Relaxed structures from a DFT study of these cases:
- W on In's site near the interface of amorphous Al2O3 on amorphous In3GaZn2O8
- W on In's site with added H near the interface of amorphous Al2O3 on amorphous In3GaZn2O8

They can include metastable forms and reference structures, such as a clean host or a free molecule. Learned potentials proposed many of the starting structures, and made any amorphous part.

A periodic cell (Al52Ga10HIn29O158WZn20, charge +3, net moment 1 μB), relaxed in r2SCAN:
271
Lattice="11 0 0 0 11 0 0 0 26.1985" pbc="T T T"
O 0.306 10.041 0.226
O 7.519 9.453 0.268
In 8.192 3.51 0.404
O 5.4 7.1 0.376
In 2.526 3.706 0.64
Zn 3.583 0.32 0.749
Zn 6.922 0.237 0.785
O 9.171 5.185 0.96
Ga 5.671 5.256 0.985
O 5.988 3.213 1.123
In 3.41 7.433 1.128
In 9.389 9.106 1.08
O 1.287 7.717 1.171
O 3.813 5.191 1.419
In 0.057 6.004 1.414
O 9.161 2.229 1.687
Zn 0.031 2.377 1.652
O 3.253 9.66 1.726
O 3.277 2.014 1.902
Zn 1.32 9.714 1.978
O 1.014 3.942 2.283
O 5.844 0.135 2.401
O 9.449 7.471 2.378
O 0.857 0.763 2.596
O 8.852 10.531 2.555
O 6.496 5.698 2.653
Zn 8.434 5.728 2.685
In 5.315 2.135 2.773
O 3.954 7.26 3.168
Zn 4.074 5.174 3.414
Ga 2.331 1.529 3.483
Zn 8.859 2.744 3.503
Ga 10.297 0.07 3.555
O 0.573 6.492 3.606
O 0.232 9.423 3.642
In 4.259 9.475 3.555
O 7.144 1.998 3.927
O 9.418 4.522 3.994
Ga 10.211 7.723 4.073
In 7.255 10.733 4.09
O 4.686 3.523 4.215
O 6.133 8.973 4.21
O 3.596 0.399 4.271
In 0.628 4.424 4.325
Zn 2.31 7.114 4.297
In 6.361 6.916 4.467
O 10.06 1.551 4.593
O 2.625 5.272 4.835
O 1.766 2.554 4.922
O 8.511 7.133 4.94
O 2.874 8.758 5.192
Zn 1.115 9.519 5.425
O 8.909 10.206 5.457
In 6.315 2.911 5.619
O 6.836 5.027 5.648
O 10.818 8.09 5.884
Zn 4.388 0.48 6.023
O 6.445 0.533 6.016
In 8.939 5.044 6.029
In 3.17 3.832 6.149
O 5.023 6.931 6.098
O 0.073 4.85 6.324
In 9.147 1.058 6.417
Zn 1.12 1.609 6.559
O 4.547 2.33 6.631
In 8.838 8.419 6.681
O 8.112 3.003 6.771
O 1.074 10.676 6.939
In 3.824 8.251 7.048
Zn 0.354 6.584 7.068
Zn 5.828 5.603 7.208
O 10.528 2.076 7.556
O 9.338 6.499 7.641
O 4.36 10.27 7.602
O 2.151 2.814 7.778
O 7.167 8.802 7.805
O 1.718 7.799 7.902
O 4.251 4.66 8.019
In 6.485 10.794 8.011
Ga 0.89 9.501 8.317
O 8.454 0.495 8.414
In 4.079 2.544 8.697
In 8.05 2.583 8.817
O 6.077 1.796 9.008
O 6.68 5.787 8.958
In 0.44 3.088 9.071
O 4.358 7.876 9.143
O 10.201 9.227 9.064
Zn 8.691 5.762 9.275
In 6.6 7.905 9.576
O 9.409 3.985 9.75
Zn 2.18 7.494 9.808
In 3.996 10.014 9.766
In 4.722 5.44 9.926
O 1.892 9.665 9.914
O 3.446 1.042 10.018
In 9.432 0.049 10.23
O 6.127 9.964 10.177
O 10.961 1.419 10.394
O 1.794 3.829 10.463
Zn 1.644 0.554 10.631
Ga 10.21 8.152 10.642
O 4.639 3.454 10.737
O 0.481 6.865 10.695
O 8.544 7.297 10.651
O 8.043 1.729 10.927
Zn 6.023 2.027 11.001
O 3.121 6.339 11.066
O 5.956 6.683 11.345
Ga 3.043 2.931 11.604
O 10.165 9.678 11.745
In 9.204 3.165 11.773
In 1.346 5.335 11.894
Zn 5.866 10.491 12.042
O 4.1 9.483 12.098
Zn 7.689 6.445 12.198
O 2.251 1.405 12.341
In 4.385 7.38 12.352
O 5.445 1.236 12.696
O 10.944 3.53 12.686
O 8.104 4.704 12.808
O 7.661 10.25 12.926
O 2.824 4.183 12.963
O 10.21 0.937 13.519
Ga 10.736 10.073 13.49
Ga 0.956 1.677 13.563
In 2.762 9.527 13.718
O 7.161 7.767 13.828
O 0.789 8.54 13.802
O 0.557 5.771 13.86
O 3.499 7.508 14.108
Ga 5.892 1.968 14.284
O 5.631 3.82 14.256
Al 7.407 4.187 14.346
Al 10.966 4.205 14.317
O 7.739 2.411 14.403
Zn 3.803 4.41 14.506
W 7.587 9.383 14.46
O 1.363 10.947 14.489
O 0.94 2.877 14.927
Al 0.662 7.159 14.886
O 9.435 9.762 14.889
O 6.185 10.241 15.125
H 5.955 7.612 15.161
O 9.532 4.363 15.339
In 9.259 1.382 15.369
O 7.25 5.546 15.524
O 10.086 7.237 15.801
O 3.088 9.347 15.789
O 5.274 1.562 16.01
O 4.007 5.721 16.012
Al 3.53 7.569 15.967
O 5.541 7.589 16.041
Al 8.929 5.906 16.072
O 1.832 6.801 16.134
Al 1.836 10.475 16.3
O 3.011 3.506 16.368
Al 5.704 5.738 16.546
O 7.997 8.612 16.542
Al 9.769 8.879 16.493
O 7.97 0.407 16.732
Al 1.305 2.613 16.702
Al 2.337 5.181 16.799
Al 6.148 0.232 16.862
O 2.102 1.071 16.888
O 10.484 2.044 16.901
O 0.312 9.656 16.93
Al 4.509 2.825 17.069
O 0.671 4.347 17.081
Al 9.883 3.71 17.365
O 5.712 4.114 17.36
Al 6.548 8.257 17.536
O 5.474 9.753 17.54
O 8.161 2.968 17.609
O 8.944 5.269 17.695
O 3.781 7.671 17.908
O 6.621 6.386 17.988
Al 7.312 4.434 18.132
O 2.566 10.179 18.242
Al 8.036 1.364 18.258
Al 4.048 9.314 18.448
O 4.057 2.015 18.526
O 2.545 5.292 18.543
O 6.364 0.978 18.606
Al 0.855 9.568 18.713
Al 2.498 1.045 18.791
O 1.419 2.559 18.757
Al 2.742 6.917 19.143
O 10.195 3.496 19.189
Al 1.111 4.354 19.191
O 1.33 7.955 19.243
O 10.118 9.054 19.193
O 6.829 8.463 19.278
O 9.262 0.877 19.401
O 0.753 0.206 19.505
Al 10.841 1.841 19.49
O 0.045 5.74 19.509
Al 7.197 6.748 19.743
Al 5.066 1.492 19.922
O 7.513 4.668 19.877
Al 9.428 5.021 19.976
Al 10.635 7.409 19.959
O 8.902 6.787 20.085
O 4.484 9.302 20.174
Al 9.399 10.295 20.234
O 3.342 0.741 20.449
Al 6.268 9.662 20.499
O 3.453 6.704 20.74
O 5.877 2.793 20.943
O 1.801 4.245 20.947
O 5.945 6.29 20.906
O 7.934 10.003 21.046
O 5.8 0.336 21.131
O 0.377 1.887 21.227
Al 6.136 4.543 21.317
Al 0.862 0.175 21.442
O 1.877 9.723 21.452
Al 3.602 10.225 21.486
O 9.821 4.609 21.652
O 0.066 7.404 21.679
O 10.315 10.398 21.714
Al 2.878 5.396 21.751
Al 4.87 7.42 21.802
Al 1.276 3.039 22.126
O 6.142 8.697 22.07
Al 6.541 1.615 22.238
O 4.328 4.502 22.276
Al 1.601 8.122 22.422
Al 0.044 5.731 22.57
O 3.511 8.436 22.615
O 8.161 2.286 22.682
Al 7.565 9.531 22.707
O 7.144 4.814 22.825
O 1.825 6.284 22.854
O 2.679 2.351 22.994
Al 8.793 4.097 23.006
O 3.986 10.925 23.174
O 0.969 0.368 23.354
O 0.589 4.021 23.367
Al 10.421 9.999 23.427
O 7.009 0.058 23.51
Al 4.096 3.258 23.493
O 8.97 8.88 23.525
O 5.535 2.235 23.643
O 5.029 6.691 23.574
Al 2.603 0.776 23.815
O 9.719 5.838 23.79
O 0.7 8.803 23.885
Al 6.448 5.795 24.142
Al 4.064 8.04 24.248
Al 8.55 1.53 24.266
Al 5.383 10.887 24.3
Al 9.177 7.341 24.454
O 9.822 0.325 24.572
O 9.315 3.318 24.626
O 7.448 7.123 24.804
O 5.323 9.177 24.827
Al 0.039 3.806 25.005
O 3.957 3.335 25.269
Al 0.505 0.567 25.392
O 2.746 7.992 25.358
O 2.322 0.494 25.49
O 6.404 4.617 25.464
O 7.414 1.782 25.625
Al 5.644 2.578 25.568
Al 0.952 8.381 25.644
O 5.144 0.771 25.827
O 10.21 7.726 25.816
Al 6.48 8.241 25.809
O 0.486 2.292 25.884
O 0.975 4.934 25.982

A periodic cell (Al52Ga10HIn29O158WZn20, charge +2, net moment 2 μB), relaxed in r2SCAN:
271
Lattice="11 0 0 0 11 0 0 0 26.1985" pbc="T T T"
O 0.333 10.05 0.216
O 7.541 9.464 0.259
In 8.212 3.535 0.382
O 5.424 7.107 0.379
In 2.535 3.706 0.622
Zn 6.955 0.248 0.793
Zn 3.618 0.31 0.752
O 9.176 5.212 0.955
Ga 5.684 5.26 0.981
O 6 3.222 1.108
In 3.427 7.43 1.127
In 9.407 9.117 1.08
O 1.3 7.719 1.173
O 3.821 5.192 1.401
In 0.065 6.01 1.415
Zn 0.036 2.395 1.631
O 9.168 2.245 1.669
O 3.263 9.652 1.727
O 3.281 2.015 1.885
Zn 1.329 9.724 1.973
O 1.016 3.959 2.27
O 5.838 0.127 2.39
O 9.437 7.488 2.383
O 0.848 0.777 2.574
O 8.843 10.541 2.551
In 5.327 2.133 2.744
O 6.489 5.694 2.659
Zn 8.422 5.747 2.677
O 3.957 7.237 3.17
Zn 4.078 5.154 3.4
Ga 10.297 0.093 3.536
Ga 2.329 1.541 3.462
Zn 8.854 2.744 3.491
O 0.546 6.494 3.611
O 0.215 9.434 3.627
In 4.254 9.461 3.566
O 7.146 1.987 3.906
O 9.404 4.527 3.976
Ga 10.179 7.728 4.088
In 7.24 10.722 4.103
O 4.673 3.496 4.181
O 6.128 8.949 4.199
O 3.531 0.366 4.266
In 0.609 4.416 4.318
Zn 2.292 7.099 4.266
In 6.345 6.895 4.507
O 10.033 1.548 4.593
O 2.62 5.27 4.816
O 1.755 2.561 4.896
O 8.491 7.136 4.959
O 2.895 8.704 5.189
Zn 1.137 9.491 5.376
O 8.846 10.213 5.512
In 6.284 2.882 5.593
O 6.795 4.999 5.637
O 10.797 8.101 5.887
Zn 4.296 0.504 6.024
O 6.344 0.535 5.971
In 8.901 5.036 6.011
In 3.125 3.864 6.172
O 5.124 6.931 6.231
O 0.038 4.83 6.317
In 9.102 1.095 6.438
Zn 1.153 1.56 6.516
O 4.503 2.361 6.632
In 8.813 8.434 6.735
O 8.098 3.007 6.755
O 1.197 10.632 6.881
Zn 0.319 6.567 7.052
In 3.808 8.218 7.068
Zn 5.826 5.483 7.277
O 10.598 1.875 7.565
O 9.283 6.484 7.623
O 4.307 10.264 7.58
O 2.087 2.846 7.742
O 1.691 7.766 7.885
O 7.139 8.82 7.895
In 6.395 10.819 7.984
O 4.154 4.691 8.055
Ga 0.834 9.483 8.239
O 8.291 0.632 8.372
In 3.967 2.543 8.71
In 7.717 2.823 8.83
O 10.099 9.231 8.918
O 5.906 1.72 9.027
In 0.358 3.059 9.034
O 6.77 4.948 8.975
Zn 8.631 5.689 9.235
O 4.359 7.92 9.157
O 9.433 3.939 9.681
In 6.517 8.033 9.691
In 3.862 10.042 9.73
Zn 2.112 7.492 9.803
O 3.254 1.027 9.941
O 1.737 9.66 9.862
In 4.753 5.309 9.99
In 9.288 0.119 10.097
O 6.021 10.02 10.278
O 10.824 1.436 10.446
O 1.728 3.809 10.431
O 8.433 7.22 10.512
Ga 10.064 8.141 10.497
Zn 1.499 0.536 10.629
O 0.4 6.926 10.698
O 4.558 3.347 10.775
O 7.94 1.771 10.891
O 3.082 6.3 10.992
Zn 5.948 1.923 11.05
O 5.931 6.632 11.288
Ga 2.925 2.921 11.617
O 9.729 9.628 11.621
In 9.238 3.111 11.696
In 1.295 5.339 11.859
O 3.696 9.468 11.902
Zn 5.564 10.359 12.143
Zn 7.726 6.393 12.199
O 2.175 1.372 12.313
In 4.305 7.423 12.275
O 10.92 3.608 12.628
O 8.064 4.591 12.744
O 5.497 1.12 12.765
O 2.82 4.214 12.939
O 5.793 8.829 13.389
Ga 10.273 9.907 13.37
O 10.254 0.8 13.515
In 2.531 9.54 13.633
Ga 0.992 1.526 13.667
O 0.575 5.795 13.846
O 8.025 7.579 13.758
O 0.579 8.63 13.777
O 3.28 7.538 13.994
H 5.103 9.084 14.025
O 5.682 3.681 14.255
Al 7.445 4.093 14.324
Al 10.998 4.201 14.27
Ga 6.002 1.807 14.366
O 7.826 2.324 14.478
Zn 3.879 4.334 14.457
O 1.554 0.039 14.634
O 0.996 2.886 14.871
Al 0.68 7.192 14.852
W 7.277 8.757 14.904
O 9.216 9.793 14.914
O 6.568 10.461 15.17
O 9.609 4.374 15.341
In 9.257 1.119 15.417
O 7.321 5.495 15.474
O 3.197 9.377 15.716
O 10.158 7.27 15.831
O 4.111 5.832 15.895
Al 3.565 7.613 15.853
O 5.795 7.748 15.881
Al 8.998 5.923 16.022
O 5.348 1.551 16.103
O 1.875 6.845 16.104
O 3.089 3.574 16.307
Al 1.984 10.53 16.33
Al 5.801 5.829 16.425
Al 9.833 8.948 16.424
Al 1.332 2.642 16.652
Al 2.402 5.23 16.743
O 8.093 8.518 16.735
O 10.524 2.051 16.84
Al 6.295 0.227 16.893
O 2.197 1.15 16.929
O 0.375 9.714 16.91
O 8.114 0.356 16.983
Al 4.572 2.872 17.059
O 0.737 4.363 17.065
Al 9.892 3.703 17.295
O 5.747 4.187 17.285
O 8.172 2.986 17.635
Al 6.52 8.225 17.614
O 5.546 9.778 17.564
O 8.973 5.286 17.659
O 3.874 7.711 17.862
O 6.628 6.405 17.968
Al 7.33 4.48 18.083
O 2.62 10.22 18.204
Al 8.072 1.425 18.383
Al 4.095 9.354 18.427
O 2.604 5.34 18.493
O 4.109 2.136 18.559
O 6.401 0.993 18.693
Al 0.892 9.616 18.689
Al 2.556 1.131 18.788
O 1.458 2.606 18.777
O 10.232 3.531 19.145
Al 1.153 4.401 19.119
Al 2.812 6.962 19.095
O 1.399 8.004 19.219
O 10.183 9.107 19.226
O 6.828 8.447 19.337
O 0.81 0.245 19.509
O 9.317 0.957 19.509
Al 10.897 1.892 19.503
O 0.097 5.784 19.475
O 7.533 4.716 19.845
Al 7.239 6.737 19.75
Al 5.106 1.536 19.927
Al 9.477 5.052 19.917
Al 10.686 7.45 19.932
O 8.951 6.814 20.057
O 4.505 9.346 20.164
Al 9.44 10.336 20.251
O 3.384 0.796 20.435
Al 6.289 9.697 20.503
O 3.506 6.737 20.707
O 1.835 4.287 20.915
O 5.991 6.31 20.932
O 5.934 2.816 20.959
O 7.957 10.049 21.044
O 5.787 0.354 21.177
O 0.42 1.916 21.244
Al 6.177 4.564 21.311
Al 0.894 0.204 21.442
O 1.935 9.777 21.476
Al 3.659 10.297 21.472
O 9.851 4.638 21.614
Al 2.917 5.432 21.712
O 0.112 7.438 21.656
O 10.353 10.422 21.732
Al 4.906 7.446 21.8
Al 1.328 3.083 22.101
O 6.165 8.733 22.082
Al 6.568 1.635 22.25
O 4.354 4.525 22.259
Al 1.645 8.152 22.41
Al 0.079 5.761 22.533
O 3.542 8.438 22.621
O 8.197 2.294 22.679
Al 7.597 9.559 22.703
O 7.186 4.824 22.821
O 1.864 6.306 22.828
O 2.711 2.371 22.987
Al 8.838 4.109 22.976
O 4.011 10.945 23.189
O 0.618 4.049 23.344
O 0.991 0.389 23.386
Al 10.455 10.015 23.436
O 7.04 0.076 23.526
Al 4.125 3.286 23.482
O 8.998 8.897 23.52
O 5.566 2.27 23.645
O 5.067 6.701 23.578
Al 2.632 0.802 23.824
O 9.758 5.864 23.762
O 0.728 8.81 23.883
Al 6.487 5.804 24.134
Al 4.087 8.037 24.25
Al 8.576 1.542 24.264
Al 5.41 10.883 24.306
Al 9.207 7.357 24.442
O 9.841 0.336 24.582
O 9.346 3.341 24.612
O 7.481 7.133 24.804
O 5.339 9.179 24.837
Al 0.068 3.828 24.98
O 3.977 3.352 25.258
Al 0.537 0.582 25.379
O 2.767 7.988 25.36
O 2.356 0.518 25.501
O 6.432 4.632 25.46
O 7.439 1.8 25.62
Al 5.665 2.587 25.556
Al 0.974 8.385 25.641
O 5.173 0.78 25.824
O 10.23 7.737 25.814
Al 6.504 8.245 25.808
O 0.517 2.315 25.867
O 0.989 4.953 25.971

A periodic cell (Al52Ga10HIn29O158WZn20, charge +1, net moment 1 μB), relaxed in r2SCAN:
271
Lattice="11 0 0 0 11 0 0 0 26.1985" pbc="T T T"
O 0.336 10.045 0.213
O 7.539 9.455 0.259
In 8.207 3.532 0.383
O 5.423 7.1 0.375
In 2.535 3.707 0.624
Zn 6.956 0.241 0.797
Zn 3.614 0.312 0.757
O 9.171 5.21 0.957
Ga 5.683 5.255 0.984
O 5.995 3.219 1.105
In 3.426 7.43 1.13
In 9.406 9.109 1.085
O 1.297 7.713 1.17
O 3.82 5.193 1.401
In 0.063 6.002 1.426
Zn 0.037 2.391 1.632
O 9.168 2.248 1.669
O 3.263 9.651 1.728
O 3.278 2.018 1.883
Zn 1.328 9.722 1.974
O 1.013 3.96 2.273
O 5.838 0.126 2.388
O 9.436 7.483 2.392
O 8.841 10.541 2.546
O 0.852 0.776 2.573
In 5.325 2.13 2.747
O 6.484 5.695 2.662
Zn 8.417 5.745 2.683
O 3.95 7.241 3.17
Zn 4.094 5.165 3.408
Ga 10.295 0.09 3.534
Ga 2.328 1.548 3.466
Zn 8.855 2.751 3.492
O 0.549 6.494 3.614
O 0.213 9.432 3.627
In 4.253 9.466 3.572
O 7.149 1.99 3.903
O 9.404 4.533 3.984
Ga 10.178 7.724 4.102
In 7.24 10.725 4.111
O 4.683 3.502 4.172
O 6.131 8.949 4.193
O 3.541 0.38 4.265
In 0.614 4.418 4.327
Zn 2.292 7.104 4.28
In 6.358 6.901 4.531
O 10.035 1.55 4.581
O 2.629 5.274 4.822
O 1.761 2.568 4.901
O 8.498 7.146 4.978
O 2.896 8.716 5.188
Zn 1.134 9.497 5.382
O 8.849 10.215 5.516
In 6.286 2.895 5.589
O 6.796 5.012 5.651
O 10.809 8.099 5.892
Zn 4.287 0.533 6.034
O 6.333 0.543 5.962
In 8.908 5.042 6.026
In 3.118 3.889 6.204
O 5.121 6.941 6.245
O 0.052 4.844 6.321
In 9.112 1.104 6.432
Zn 1.17 1.56 6.525
O 4.51 2.394 6.641
O 8.101 3.01 6.746
In 8.838 8.448 6.772
O 1.198 10.635 6.888
Zn 0.334 6.574 7.079
In 3.811 8.246 7.075
Zn 5.818 5.49 7.297
O 10.601 1.92 7.535
O 9.292 6.484 7.632
O 4.298 10.298 7.59
O 2.099 2.84 7.754
O 1.711 7.764 7.899
O 7.139 8.837 7.914
In 6.386 10.834 7.979
O 4.151 4.714 8.101
Ga 0.863 9.471 8.249
O 8.295 0.631 8.354
In 3.979 2.566 8.734
In 7.722 2.83 8.828
O 10.115 9.211 8.881
O 5.912 1.724 9.016
In 0.362 3.059 9.042
O 6.785 4.911 8.965
O 4.325 7.966 9.147
Zn 8.619 5.694 9.247
O 9.442 3.943 9.68
In 6.515 8.095 9.725
Zn 2.219 7.508 9.841
In 3.881 10.048 9.777
O 1.753 9.674 9.873
O 3.278 1.043 9.973
In 4.786 5.316 10.044
In 9.283 0.116 10.079
O 6.013 10.074 10.321
O 10.832 1.417 10.403
O 1.761 3.782 10.426
O 8.468 7.218 10.507
Ga 10.1 8.116 10.469
Zn 1.499 0.53 10.622
O 0.463 6.929 10.668
O 4.592 3.336 10.807
O 7.951 1.769 10.872
Zn 5.952 1.838 11.041
O 3.147 6.305 11.067
O 5.962 6.705 11.197
Ga 2.947 2.871 11.625
O 9.707 9.619 11.562
In 9.219 3.129 11.695
In 1.353 5.322 11.84
O 3.724 9.347 11.945
Zn 7.692 6.411 12.2
O 2.174 1.323 12.31
Zn 5.495 10.277 12.253
In 4.358 7.291 12.539
O 10.933 3.514 12.619
O 8.085 4.612 12.748
O 5.516 1.076 12.772
O 2.793 4.127 12.973
Ga 10.218 9.874 13.318
O 5.881 8.756 13.389
O 10.277 0.745 13.523
H 5.183 5.967 13.506
In 2.546 9.566 13.635
Ga 0.993 1.523 13.663
O 8.129 7.655 13.719
O 0.548 8.681 13.741
O 0.556 5.761 13.772
Zn 4.204 4.683 14.068
O 2.889 7.492 14.051
Al 10.989 4.178 14.237
O 5.786 3.632 14.311
Ga 6.053 1.781 14.363
Al 7.557 4.074 14.361
O 7.892 2.281 14.451
O 1.614 0.067 14.649
Al 0.825 7.182 14.725
W 7.124 8.757 14.756
O 9.122 9.761 14.844
O 0.945 2.861 14.89
O 6.653 10.509 15.081
O 9.569 4.358 15.283
In 9.284 1.07 15.421
O 7.342 5.501 15.478
O 10.219 7.234 15.717
O 5.925 7.735 15.829
O 3.167 9.343 15.756
O 4.1 5.865 15.906
Al 3.384 7.575 15.901
Al 9.03 5.941 15.995
O 5.367 1.517 16.099
O 1.785 6.759 16.18
Al 9.831 8.88 16.283
Al 1.96 10.515 16.334
O 3.039 3.53 16.384
Al 5.8 5.801 16.401
O 8.111 8.448 16.645
Al 1.34 2.634 16.653
Al 2.407 5.164 16.746
Al 6.311 0.213 16.891
O 10.51 2.022 16.87
O 0.331 9.694 16.885
O 8.115 0.329 16.987
O 2.154 1.121 16.961
Al 4.553 2.856 17.018
O 0.698 4.328 17.098
Al 9.889 3.68 17.306
O 5.739 4.174 17.272
O 5.567 9.733 17.497
O 8.157 2.968 17.639
O 8.976 5.273 17.633
Al 6.61 8.223 17.589
O 3.833 7.695 17.842
O 6.613 6.405 17.956
Al 7.328 4.475 18.058
O 2.605 10.194 18.214
Al 8.076 1.403 18.383
Al 4.099 9.338 18.374
O 4.129 2.086 18.53
O 2.592 5.319 18.505
O 6.414 0.926 18.714
Al 0.859 9.597 18.672
Al 2.551 1.117 18.786
O 1.456 2.59 18.819
Al 1.138 4.385 19.111
Al 2.786 6.947 19.084
O 10.211 3.512 19.161
O 1.377 7.99 19.218
O 6.859 8.45 19.321
O 10.174 9.092 19.261
O 0.793 0.222 19.515
O 9.31 0.948 19.523
Al 10.893 1.878 19.506
O 0.085 5.767 19.489
Al 7.231 6.727 19.736
O 7.521 4.709 19.827
Al 5.104 1.516 19.917
Al 9.469 5.035 19.922
Al 10.676 7.438 19.936
O 8.939 6.795 20.063
O 4.514 9.358 20.12
Al 9.439 10.33 20.261
O 3.372 0.801 20.44
Al 6.292 9.698 20.481
O 3.497 6.734 20.698
O 1.82 4.282 20.925
O 5.984 6.301 20.921
O 5.934 2.8 20.95
O 7.949 10.062 21.05
O 5.762 0.341 21.19
O 0.41 1.897 21.257
Al 6.175 4.553 21.294
Al 0.892 0.187 21.435
O 1.945 9.772 21.486
Al 3.672 10.3 21.452
O 9.84 4.625 21.621
Al 2.91 5.425 21.701
O 0.109 7.424 21.661
O 10.35 10.412 21.743
Al 4.902 7.433 21.793
Al 1.321 3.07 22.101
O 6.161 8.722 22.061
Al 6.558 1.624 22.249
O 4.349 4.514 22.248
Al 1.645 8.143 22.407
Al 0.079 5.747 22.532
O 3.546 8.423 22.616
O 8.187 2.282 22.682
Al 7.586 9.551 22.698
O 7.18 4.813 22.812
O 1.866 6.297 22.829
O 2.706 2.359 22.99
Al 8.829 4.093 22.976
O 4.006 10.93 23.19
O 0.615 4.037 23.347
O 0.984 0.374 23.401
Al 10.45 10.006 23.442
O 7.032 0.066 23.529
Al 4.118 3.281 23.477
O 8.988 8.89 23.518
O 5.56 2.266 23.642
O 5.068 6.689 23.574
Al 2.628 0.788 23.822
O 9.761 5.856 23.766
O 0.724 8.796 23.883
Al 6.487 5.793 24.129
Al 4.086 8.025 24.245
Al 8.567 1.529 24.266
Al 5.403 10.873 24.307
Al 9.207 7.35 24.44
O 9.832 0.326 24.589
O 9.338 3.333 24.611
O 7.48 7.122 24.8
O 5.341 9.167 24.831
Al 0.062 3.822 24.982
O 3.975 3.353 25.255
Al 0.536 0.577 25.375
O 2.768 7.984 25.359
O 2.357 0.52 25.503
O 6.433 4.625 25.456
O 7.434 1.793 25.622
Al 5.66 2.582 25.554
Al 0.971 8.378 25.641
O 5.168 0.774 25.821
O 10.223 7.736 25.814
Al 6.505 8.235 25.806
O 0.508 2.308 25.866
O 0.983 4.947 25.974
